Relaxed crystal structures

CeSi2 (I41/amd), relaxed in PBE:
{"group": "I4_1/amd", "origin": 1, "cell": {"a": 4.101, "c": 14.16}, "sites": [["Ce", "4a", 0, 0, 0], ["Si", "8e", 0, 0, 0.4166]]}

CeTcSi2 (Cmcm), relaxed in PBE:
{"group": "Cmcm", "cell": {"a": 4.239, "b": 16.821, "c": 4.169}, "sites": [["Ce", "4c", 0, 0.1049, 0.25], ["Tc", "4c", 0, 0.7506, 0.25], ["Si", "4c", 0, 0.4665, 0.25], ["Si", "4c", 0, 0.3215, 0.25]]}

CeReSi (P4/nmm), relaxed in PBE:
{"group": "P4/nmm", "origin": 2, "cell": {"a": 4.261, "c": 6.767}, "sites": [["Ce", "2c", 0.25, 0.25, 0.6844], ["Re", "2a", 0.75, 0.25, 0], ["Si", "2c", 0.25, 0.25, 0.1933]]}

Ce2MoTcSi2 (P-4m2), relaxed in PBE:
{"group": "P-4m2", "cell": {"a": 4.376, "c": 6.528}, "sites": [["Ce", "2g", 0, 0.5, 0.6902], ["Tc", "1a", 0, 0, 0], ["Mo", "1b", 0.5, 0.5, 0], ["Si", "2g", 0, 0.5, 0.1909]]}

Ce2TcSi3 (P6/mmm), relaxed in PBE:
{"group": "P6/mmm", "cell": {"a": 8.337, "c": 3.968}, "sites": [["Ce", "1a", 0, 0, 0], ["Ce", "3f", 0.5, 0, 0], ["Tc", "2d", "1/3", "2/3", 0.5], ["Si", "6m", 0.1649, 0.3298, 0.5]]}
